Relaxed structures: PtSeS on PtSeTe

In the stack, the two sheets are strained by up to about 3% to share a cell.

The stack (Pt25S13Se25Te12), relaxed in r2SCAN+rVV10:
75
Lattice="13.1403 0 0 6.5702 11.3799 0 0 0 22.7706" pbc="T T F"
Se 2.191 0 6.983
Se 8.759 0.001 6.98
Se 5.475 1.899 6.979
Se 12.044 1.895 6.981
Se 2.192 3.793 6.981
Se 8.76 3.791 6.979
Se 5.478 5.69 6.98
Se 12.045 5.688 6.98
Se 8.76 7.586 6.981
Se 15.33 7.588 6.981
Se 5.475 9.483 6.982
Se 12.043 9.484 6.981
Pt 0 -0.001 8.31
Pt 6.568 0.002 8.305
Pt 3.286 1.897 8.311
Pt 9.854 1.895 8.31
Pt 6.572 3.793 8.309
Pt 13.14 3.79 8.308
Pt 3.288 5.691 8.303
Pt 9.855 5.688 8.305
Pt 6.572 7.587 8.311
Pt 13.139 7.587 8.306
Pt 9.854 9.484 8.312
Pt 16.425 9.485 8.309
Te 4.387 3.797 9.749
Te 10.951 3.788 9.748
Te 14.24 5.689 9.734
Te 10.945 7.578 9.744
Te 17.52 7.593 9.746
Te 14.228 9.488 9.742
Te 4.38 0 9.753
Te 10.948 0.004 9.754
Te 1.101 1.895 9.751
Te 7.663 1.897 9.754
Te 7.666 5.686 9.754
Te 7.663 9.483 9.756
S 5.874 0.464 13.21
S 9.408 1.341 13.208
S 12.937 2.213 13.212
S 3.339 3.083 13.214
S 6.878 3.96 13.207
S 10.412 4.844 13.214
S 13.95 5.714 13.23
S 4.354 6.579 13.218
S 7.892 7.464 13.208
S 11.434 8.348 13.219
S 14.975 9.214 13.222
S 18.506 10.088 13.208
S 8.903 10.969 13.205
Pt 0.311 0.17 14.413
Pt 3.848 1.044 14.416
Pt 7.387 1.921 14.416
Pt 10.922 2.796 14.417
Pt 14.461 3.67 14.42
Pt 4.859 4.545 14.419
Pt 8.396 5.423 14.417
Pt 11.932 6.298 14.423
Pt 15.474 7.174 14.423
Pt 5.87 8.049 14.416
Pt 9.405 8.924 14.415
Pt 12.945 9.801 14.42
Pt 16.484 10.676 14.417
Se 11.43 0.756 15.75
Se 1.827 1.626 15.749
Se 7.385 9.508 15.747
Se 10.923 10.382 15.749
Se 5.366 2.501 15.752
Se 8.9 3.382 15.752
Se 12.438 4.255 15.751
Se 15.978 5.127 15.752
Se 6.373 6.005 15.751
Se 9.908 6.883 15.751
Se 13.451 7.758 15.752
Se 16.99 8.634 15.75
Se 14.464 11.26 15.752
